Relaxed structures: amorphous Zr78Mg22 oxide

A learned potential made each cell by melting and quenching, and DFT then relaxed it at 0 K.

A cell of the glass, with its volume free (Mg8O64Zr28), relaxed in r2SCAN+rVV10:
100
Lattice="10.6752 0 0 0 10.6752 0 0 0 10.6752" pbc="T T T"
O 3.156 5.082 0.111
O 9.346 6.406 0.151
O 9.837 9.239 0.154
O 2.19 9.928 0.246
O 1.157 6.749 0.322
Zr 0.302 0.2 0.536
Zr 2.455 3.135 0.548
O 6.271 5.345 0.539
Zr 6.387 10.012 0.505
Zr 8.322 2.099 0.623
O 4.419 7.254 0.799
O 6.919 8.194 1.148
Mg 5.263 2.017 1.172
O 8.773 4.06 1.265
Mg 8.843 7.956 1.308
O 7.857 0.144 1.528
O 4.774 0.017 1.606
Zr 10.532 5.233 1.584
Zr 2.664 6.634 1.678
O 1.927 1.467 1.77
O 9.918 1.536 1.931
O 4.015 3.078 2.127
Zr 5.945 6.666 2.086
O 1.678 4.309 2.207
Zr 2.807 10.29 2.204
O 6.805 2.752 2.45
O 0.571 10.06 2.559
O 8.194 6.198 2.679
O 2.513 8.382 2.774
Mg 0.73 2.465 2.984
O 0.804 6.502 3.029
O 9.186 8.614 3.102
O 3.945 5.927 3.202
Zr 9.114 0.059 3.303
Zr 8.046 4.207 3.258
O 10.133 3.983 3.497
O 6.17 5.108 3.64
Zr 4.956 3.413 3.775
O 5.871 8.001 3.765
Zr 0.47 8.378 3.952
Mg 2.012 5.109 4.101
O 3.42 10.503 4.223
O 7.274 10.38 4.304
Mg 8.125 7.403 4.35
O 5.162 1.597 4.7
O 8.934 1.695 4.666
Zr 5.353 9.861 4.663
O 1.133 1.808 4.806
O 3.186 3.477 4.785
O 10.138 10 4.926
Zr 5.013 6.513 5.076
O 9.846 7.142 5.285
Zr 3.047 1.484 5.446
O 8.225 4.111 5.352
Zr 10.241 3.31 5.646
O 2.985 6.226 5.631
O 1.138 4.525 5.767
O 6.958 6.537 5.838
O 1.391 8.714 5.826
Zr 7.602 0.965 6.045
O 5.095 4.681 6.061
O 4.557 8.316 6.109
O 5.96 10.406 6.519
Zr 0.242 10.519 6.68
Zr 2.924 4.349 6.853
Zr 6.97 4.664 6.887
O 2.279 0.389 6.981
Zr 2.526 7.638 7.048
O 10.593 1.863 7.134
O 8.837 0.01 7.2
O 3.869 2.485 7.228
O 6.867 2.476 7.199
Zr 9.722 6.56 7.177
O 9.871 4.316 7.448
O 0.919 6.781 8.101
Zr 5.387 9.116 8.054
O 8.012 5.812 8.215
O 3.377 5.905 8.198
O 9.367 8.134 8.205
O 1.727 3.83 8.398
O 3.353 8.793 8.482
O 0.681 9.841 8.628
Zr 5.355 2.217 8.666
O 5.85 4.315 8.805
O 5.712 7.319 8.827
O 4.647 0.22 8.937
Zr 10.551 2.915 8.874
Zr 2.575 0.05 9.015
Mg 8.913 9.886 9.014
O 6.959 9.695 9.295
Mg 1.67 5.497 9.464
O 8.576 3.351 9.579
Zr 4.774 5.874 9.742
Mg 0.145 7.975 9.656
O 1.423 1.601 9.881
O 9.549 1.104 9.962
Zr 7.964 5.168 10.111
O 4.084 2.502 10.227
O 6.535 1.559 10.433
O 0.508 4.055 10.635

A cell of the glass, with its volume free (Mg8O64Zr28), relaxed in r2SCAN+rVV10:
100
Lattice="10.6877 0 0 0 10.6877 0 0 0 10.6877" pbc="T T T"
O 1.149 8.336 0.123
O 3.238 10.47 0.213
O 9.698 6.048 0.303
O 2.164 2.695 0.44
Zr 6.616 2.45 0.794
O 6.783 6.642 0.836
Zr 0.209 1.996 0.885
Zr 2.949 4.614 0.951
Mg 2.841 8.745 0.996
O 4.445 7.718 1.099
Zr 8.208 9.924 1.091
O 7.645 4.048 1.4
Zr 3.346 1.176 1.551
Zr 0.157 7.241 1.566
O 9.702 0.455 1.867
O 4.826 2.621 1.875
O 1.644 5.891 1.994
O 1.512 0.912 2.323
O 4.495 5.217 2.316
O 7.13 0.986 2.376
O 6.946 8.927 2.434
O 9.689 8.591 2.537
O 10.205 2.921 2.564
Zr 5.733 6.861 2.659
O 1.832 8.605 2.692
O 2.418 3.563 2.976
Mg 8.586 4.658 3.005
O 4.225 0.202 3.079
Mg 0.391 9.99 3.122
O 10.135 5.967 3.255
O 7.434 6.267 3.355
Zr 8.94 1.46 3.573
Zr 4.403 3.638 3.646
Zr 6.018 10.228 3.66
Mg 1.227 2.137 3.913
Mg 8.828 7.423 3.935
O 4.852 8.36 3.905
Zr 1.269 5.216 3.957
O 8.175 3.171 4.337
O 2.934 6.334 4.356
Zr 2.846 8.348 4.43
O 10.619 0.731 4.556
O 8.029 10.598 4.628
O 5.57 4.831 4.73
O 5.442 2.166 4.814
O 0.539 3.567 5.146
O 0.954 8.959 5.139
O 3.191 3.996 5.373
O 2.458 1.545 5.542
O 0.384 6.05 5.7
O 8.004 5.285 5.817
O 5.86 10.205 5.784
Zr 6.837 3.437 5.931
O 8.675 7.879 5.934
O 3.319 9.915 5.872
Zr 4.188 5.68 6.112
O 5.677 7.161 6.244
Zr 4.453 1.061 6.251
Zr 9.798 4.553 6.303
Zr 1.221 10.63 6.332
Mg 0.032 7.777 6.496
Zr 8.151 9.806 6.5
O 3.129 7.439 6.586
Zr 2.009 3.22 6.86
O 8.623 3.026 7.066
Zr 4.682 8.756 7.081
Zr 7.369 6.638 7.202
O 0.526 1.666 7.331
O 5.845 4.737 7.268
O 10.149 9.61 7.267
O 5.987 2.075 7.36
O 3.239 4.862 7.763
O 6.859 8.899 7.836
O 8.253 0.59 7.931
O 3.415 2.177 7.935
O 0.438 4.116 7.855
O 4.707 10.57 8.098
O 1.856 10.102 8.213
O 8.983 5.653 8.268
O 0.624 7.278 8.376
Mg 2.628 6.745 8.539
Zr 9.677 2.036 8.564
Zr 4.946 3.566 8.753
O 4.182 7.903 8.915
Zr 6.522 0.434 9.002
Mg 3.189 0.545 9.139
O 6.66 6.459 9.089
Zr 0.105 5.48 9.347
Zr 0.218 9.326 9.294
O 6.906 3.626 9.655
O 10.68 0.698 9.908
O 5.193 1.735 10.026
O 10.037 3.351 10.144
O 1.934 5.598 10.105
O 4.446 4.586 10.332
Zr 5.686 7.863 10.255
O 9.189 8.98 10.346
Zr 7.782 5.298 10.394
O 7.873 1.137 10.499
O 6.446 9.707 10.5

A cell of the glass, with its volume free (Mg8O64Zr28), relaxed in r2SCAN+rVV10:
100
Lattice="10.6664 0 0 0 10.6664 0 0 0 10.6664" pbc="T T T"
Zr 0.143 2.009 0.108
Zr 6.495 6.389 0.166
O 4.564 7.353 0.399
O 4.025 1.885 0.615
O 5.078 4.883 0.948
Zr 3.286 3.683 1.025
O 5.385 10.37 0.979
O 1.005 0.338 1.13
O 7.842 7.958 1.127
O 3.052 9.283 1.102
O 6.904 2.359 1.202
O 2.689 5.999 1.21
Zr 0.657 6.711 1.228
O 1.348 3.244 1.341
O 8.349 10.39 1.523
Mg 3.527 0.412 1.834
O 7.428 5.412 1.824
O 9.699 2.071 1.86
O 10.108 5.581 2.298
Zr 3.671 7.615 2.297
Zr 6.634 9.44 2.33
Zr 10.226 10.501 2.439
O 5.831 7.425 2.483
O 10.015 8.296 2.606
Zr 7.86 2.13 2.888
Mg 0.075 3.648 2.861
Zr 8.46 6.833 2.893
O 1.74 7.451 2.908
O 3.958 3.77 3.039
Zr 5.683 4.989 2.961
O 6.665 0.493 3.624
O 3.499 1.072 3.684
O 4.762 9.241 3.716
O 0.873 9.926 3.841
O 6.673 3.475 3.864
O 9.228 0.774 4.033
O 4.288 6.384 4.048
O 7.622 8.66 3.98
O 1.144 2.263 4.206
O 9.3 3.394 4.289
O 7.014 6.06 4.323
Zr 0.479 8.046 4.4
Zr 2.917 3.126 4.642
O 1.931 4.88 4.624
Mg 1.963 0.399 4.784
O 9.602 6.702 4.911
Zr 5.827 7.735 4.853
Zr 4.949 0.378 5.018
Mg 7.926 4.506 5.081
Zr 8.035 10.507 5.375
O 2.107 7.755 5.59
Zr 10.357 2.341 5.755
O 9.631 9.222 5.755
Zr 3.059 5.929 5.866
O 6.208 9.599 5.944
O 6.556 1.453 6.02
O 4.057 2.029 6.004
O 3.267 10.321 6.122
O 4.58 4.551 6.282
O 0.961 0.801 6.449
O 4.508 7.399 6.541
O 9.096 0.978 6.74
O 7.131 7.302 6.708
O 1.934 3.225 6.8
Zr 9.131 7.424 6.814
O 7.214 4.42 6.876
Zr 5.713 2.887 7.113
O 10.009 3.612 7.216
Mg 5.844 5.918 7.278
Zr 2.84 8.743 7.345
O 0.577 8.466 7.518
Zr 2.707 1.462 7.725
Zr 10.434 10.336 7.745
O 2.251 5.956 7.808
Mg 6.452 8.935 7.824
O 9.943 5.996 7.936
O 8.659 9.038 8.18
O 4.585 9.544 8.257
O 4.563 1.86 8.538
Zr 1.027 4.225 8.502
Zr 8.474 4.244 8.595
O 1.912 10.391 8.592
O 6.879 2.958 8.944
Mg 0.561 7.186 8.936
O 1.391 2.226 9.129
O 5.207 5.92 9.067
O 2.703 8.076 9.384
O 7.034 0.152 9.628
O 7.885 5.796 9.591
O 9.965 0.222 9.696
O 2.965 4.12 9.697
O 6.51 8.324 9.738
O 9.971 3.589 9.807
Zr 3.355 6.084 9.768
O 0.975 5.732 10.091
Zr 4.591 9.133 10.173
Zr 8.369 9.422 10.227
Zr 5.943 1.672 10.292
Mg 1.477 9.597 10.443
O 0.006 8.248 10.588

A cell of the glass, with its volume free (Mg8O64Zr28), relaxed in r2SCAN+rVV10:
100
Lattice="10.6851 0 0 0 10.6851 0 0 0 10.6851" pbc="T T T"
O 1.019 0.391 0.006
Zr 4.427 7.087 0.117
Zr 5.412 1.461 0.195
O 8.848 10.671 0.18
O 10.096 8.185 0.393
O 3.514 0.775 0.463
Mg 0.193 3.704 0.549
O 10.667 5.626 0.631
Zr 6.545 4.555 0.804
O 2.01 3.065 0.865
Mg 8.626 1.926 1.125
O 4.828 3.304 1.074
O 7.3 8.698 1.066
O 1.697 8.82 1.525
O 4.423 8.42 1.6
O 6.336 0.61 1.72
O 5.007 5.78 1.776
Zr 3.293 4.294 1.891
Zr 0.424 7.091 1.928
Zr 8.877 9.503 2
Zr 2.123 0.383 2.052
O 7.632 5.687 2.114
O 9.931 3.203 2.159
O 7.252 3.11 2.29
Mg 5.942 9.337 2.379
O 2.221 6.352 2.491
O 8.742 0.697 2.835
O 3.269 1.787 2.959
Zr 8.754 4.359 3.181
O 10.151 8.429 3.152
O 0.706 1.061 3.275
Zr 3.326 8.016 3.319
Mg 6.196 6.27 3.404
O 10.245 5.882 3.511
O 2.883 9.892 3.647
Zr 6.85 1.468 3.675
O 7.704 8.704 3.683
O 2.662 4.253 3.959
O 5.644 10.482 3.964
O 5.234 7.898 4.069
Mg 4.036 0.691 4.339
Mg 1.979 2.433 4.339
Mg 1.251 5.569 4.394
O 5.315 4.91 4.527
Zr 9.857 1.268 4.625
O 8.232 2.937 4.693
O 7.842 5.643 4.726
Zr 9.057 7.376 4.724
O 2.684 6.922 5.033
O 5.547 2.252 5.121
O 7.877 0.371 5.239
O 0.351 2.773 5.429
Zr 6.391 9.187 5.402
Zr 3.705 5.226 5.726
O 2.921 1.214 5.801
Zr 6.733 4.118 5.808
O 0 10.596 5.755
O 10.623 7.45 5.886
O 1.331 5.15 6.331
O 7.729 7.848 6.261
O 5.571 10.649 6.81
Zr 1.61 0.012 6.867
O 3.483 3.547 6.87
O 5.301 8.096 6.855
Mg 7.561 0.997 7.035
O 5.372 5.252 7.025
Zr 1.532 7.193 7.05
O 2.637 8.954 6.993
Zr 4.572 1.828 7.139
Zr 0.565 3.56 7.369
O 7.77 5.058 7.4
O 6.569 2.673 7.472
O 9.241 2.195 7.605
O 3.215 6.194 7.709
Zr 6.616 6.775 7.81
O 1.004 1.61 8.139
Zr 4.414 9.345 8.242
O 3.304 0.465 8.296
O 8.305 10.475 8.346
O 10.057 4.735 8.479
O 0.449 9.857 8.484
Zr 8.186 3.554 8.791
Zr 3.807 4.654 8.842
O 0.729 7.252 8.927
O 1.91 3.764 8.99
O 8.183 7.599 9.006
Zr 9.921 0.754 9.119
O 4.332 2.588 9.177
O 5.699 8.044 9.357
O 5.762 10.568 9.554
O 5.57 5.515 9.738
Zr 9.684 6.374 9.694
O 3.154 8.477 9.733
Zr 2.367 1.862 9.783
Zr 7.427 9.373 9.816
Zr 1.223 8.973 10.143
O 9.714 2.528 10.161
O 8.162 5.047 10.239
O 7.039 2.691 10.335
O 3.129 5.532 10.655

A cell of the glass, with its volume free (Mg8O64Zr28), relaxed in r2SCAN+rVV10:
100
Lattice="10.6587 0 0 0 10.6587 0 0 0 10.6587" pbc="T T T"
O 6.383 1.434 0.017
Zr 0.683 9.095 0.047
O 7.633 3.558 0.129
Zr 1.215 5.183 0.141
Zr 4.398 6.965 0.099
Zr 1.45 1.769 0.215
Zr 5.55 3.349 0.167
Zr 8.628 1.728 0.309
Mg 8.685 5.109 0.651
Zr 4.8 10.635 0.654
O 2.135 3.577 0.798
O 10.298 2.778 0.882
O 4.026 1.798 0.983
O 6.639 9.716 0.978
O 2.712 6.344 1.063
O 4.142 8.777 1.094
O 10.39 5.876 1.248
O 8.865 8.783 1.354
O 5.737 6.928 1.704
O 0.798 8.603 1.99
O 4.987 3.922 2.064
O 1.709 1.29 2.199
Mg 9.81 7.404 2.278
O 8.69 1.087 2.354
O 7.917 5.024 2.514
Mg 2.096 7.188 2.746
Zr 7.668 9.998 2.746
Mg 10.63 2.241 2.751
Zr 3.515 2.412 2.92
Zr 5.979 5.375 2.923
O 5.279 10.538 2.879
Zr 4.934 8.465 3.039
Mg 1.581 10.22 3.264
O 3.002 8.751 3.48
O 2.659 3.959 3.685
O 10.571 3.973 3.652
O 6.932 8.302 3.743
O 4.498 6.475 3.974
O 9.4 6.759 4.055
O 0.225 1.067 4.343
O 5.201 2.417 4.299
Zr 8.933 4.8 4.313
O 9.124 9.483 4.326
O 3.017 0.844 4.4
O 1.318 6.602 4.478
O 7.061 0.25 4.751
O 6.582 5.082 4.91
O 8.229 2.904 4.98
Zr 1.417 4.626 5.065
Zr 4.891 0.446 5.189
Zr 9.033 0.952 5.164
O 5.041 9.035 5.209
O 1.123 9.497 5.197
Zr 10.45 7.954 5.314
Mg 2.941 8.842 5.408
Zr 7.357 8.91 5.742
Zr 6.341 3.172 5.855
Zr 4.797 6.103 5.921
Zr 1.481 0.856 6.045
O 10.244 4.654 6.113
O 2.136 2.789 6.298
O 2.836 5.243 6.539
O 8.802 7.678 6.606
O 10.224 1.723 6.73
O 3.53 7.58 6.719
O 8.79 10.282 6.688
O 5.086 1.764 6.765
O 3.392 10.356 6.762
O 6.114 7.278 6.95
O 5.187 4.445 7.023
O 0.594 7.208 7.068
O 6.297 10.095 7.193
O 7.507 2.453 7.484
Zr 9.392 3.61 7.715
O 8.191 5.213 7.806
Zr 4.866 8.799 7.831
Zr 3.35 3.468 7.853
O 1.028 10.479 7.857
Zr 2.228 6.687 8.073
Zr 9.787 0.263 8.336
Zr 9.655 6.753 8.384
Zr 6.237 1.148 8.494
Mg 2.786 0.159 8.678
Mg 6.685 6.077 8.726
O 2.311 2.076 8.978
O 4.919 2.742 9.031
O 10.516 4.886 9.014
O 9.593 2.168 9.149
O 2.705 5.012 9.112
O 3.439 7.925 9.17
O 9.657 8.805 9.174
O 4.696 10.485 9.217
O 7.929 0.081 9.407
O 6.02 7.993 9.459
O 0.909 7.198 9.684
O 8.275 6.69 9.99
O 5.443 5.308 10.083
Zr 7.823 8.745 10.276
O 10.406 0.273 10.574
O 2.256 10.368 10.55
